Relaxed surfaces of Pt5SiSc (P4/mmm)

Miller indices refer to the conventional cell with roughly a = 4.0 Å, c = 7.0 Å. A slab's termination, or an adsorbate's site, needn't be the most stable one. Unless it was free, the lattice is the bulk crystal's, which may come from another functional.

A (001) slab (20 Pt, 4 Sc and 4 Si atoms), relaxed in RPBE:
28
Lattice="5.6614 0 0 0 5.6614 0 0 0 29.1226" pbc="T T F"
Si 0 0 7.918
Pt 1.481 1.481 8.953
Pt 4.181 1.481 8.953
Pt 1.481 4.181 8.953
Pt 4.181 4.181 8.953
Pt 0 0 10.974
Sc 2.831 0 11.011
Sc 0 2.831 11.011
Pt 2.831 2.831 11.024
Pt 1.41 1.41 13.083
Pt 4.252 1.41 13.083
Pt 1.41 4.252 13.083
Pt 4.252 4.252 13.083
Si 2.831 2.831 14.54
Si 0 0 14.582
Pt 1.421 1.421 16.039
Pt 4.24 1.421 16.039
Pt 1.421 4.24 16.039
Pt 4.24 4.24 16.039
Pt 0 0 18.099
Sc 2.831 0 18.111
Sc 0 2.831 18.111
Pt 2.831 2.831 18.149
Pt 1.35 1.35 20.17
Pt 4.311 1.35 20.17
Pt 1.35 4.311 20.17
Pt 4.311 4.311 20.17
Si 2.831 2.831 21.205

A (001) slab with O added as an adsorbate (1 O, 20 Pt, 4 Sc and 4 Si atoms), relaxed in RPBE with the first 23 atoms held:
29
Lattice="5.6614 0 0 0 5.6614 0 0 0 29.1226" pbc="T T F"
Si 0 0 6.668
Pt 1.481 1.481 7.703
Pt 4.181 1.481 7.703
Pt 1.481 4.181 7.703
Pt 4.181 4.181 7.703
Pt 0 0 9.724
Sc 2.831 0 9.761
Sc 0 2.831 9.761
Pt 2.831 2.831 9.774
Pt 1.41 1.41 11.833
Pt 4.252 1.41 11.833
Pt 1.41 4.252 11.833
Pt 4.252 4.252 11.833
Si 0 0 13.332
Si 2.831 2.831 13.29
Pt 1.421 1.421 14.789
Pt 4.24 1.421 14.789
Pt 1.421 4.24 14.789
Pt 4.24 4.24 14.789
Pt 0 0 16.849
Sc 2.831 0 16.861
Sc 0 2.831 16.861
Pt 2.831 2.831 16.899
Pt 1.38 1.38 18.878
Pt 4.281 1.38 18.877
Pt 1.38 4.281 18.877
Pt 4.281 4.281 18.877
Si 2.831 2.831 20.171
O 2.839 2.839 21.73

A (001) slab with CO added as an adsorbate (1 C, 1 O, 20 Pt, 4 Sc and 4 Si atoms), relaxed in RPBE with the first 23 atoms held:
30
Lattice="5.6614 0 0 0 5.6614 0 0 0 29.1226" pbc="T T F"
Si 0 0 6.668
Pt 1.481 1.481 7.703
Pt 4.181 1.481 7.703
Pt 1.481 4.181 7.703
Pt 4.181 4.181 7.703
Pt 0 0 9.724
Sc 2.831 0 9.761
Sc 0 2.831 9.761
Pt 2.831 2.831 9.774
Pt 1.41 1.41 11.833
Pt 4.252 1.41 11.833
Pt 1.41 4.252 11.833
Pt 4.252 4.252 11.833
Si 0 0 13.332
Si 2.831 2.831 13.29
Pt 1.421 1.421 14.789
Pt 4.24 1.421 14.789
Pt 1.421 4.24 14.789
Pt 4.24 4.24 14.789
Pt 0 0 16.849
Sc 2.831 0 16.861
Sc 0 2.831 16.861
Pt 2.831 2.831 16.899
Pt 1.363 4.347 18.889
Pt 4.298 4.347 18.889
Pt 1.382 1.436 19.033
Pt 4.28 1.436 19.033
Si 2.831 2.982 20.063
C 0 0.969 20.468
O 0 0.739 21.624

A (001) slab with CO added as an adsorbate (1 C, 1 O, 20 Pt, 4 Sc and 4 Si atoms), relaxed in RPBE with the first 23 atoms held:
30
Lattice="5.6614 0 0 0 5.6614 0 0 0 29.1226" pbc="T T F"
Si 0 0 6.668
Pt 1.481 1.481 7.703
Pt 4.181 1.481 7.703
Pt 1.481 4.181 7.703
Pt 4.181 4.181 7.703
Pt 0 0 9.724
Sc 2.831 0 9.761
Sc 0 2.831 9.761
Pt 2.831 2.831 9.774
Pt 1.41 1.41 11.833
Pt 4.252 1.41 11.833
Pt 1.41 4.252 11.833
Pt 4.252 4.252 11.833
Si 0 0 13.332
Si 2.831 2.831 13.29
Pt 1.421 1.421 14.789
Pt 4.24 1.421 14.789
Pt 1.421 4.24 14.789
Pt 4.24 4.24 14.789
Pt 0 0 16.849
Sc 2.831 0 16.861
Sc 0 2.831 16.861
Pt 2.831 2.831 16.899
Pt 1.369 1.368 18.952
Pt 4.295 1.367 18.951
Pt 1.368 4.294 18.951
Pt 4.295 4.295 18.95
C 0.01 0.004 20.131
Si 2.833 2.831 20.059
O 0.006 0.002 21.334
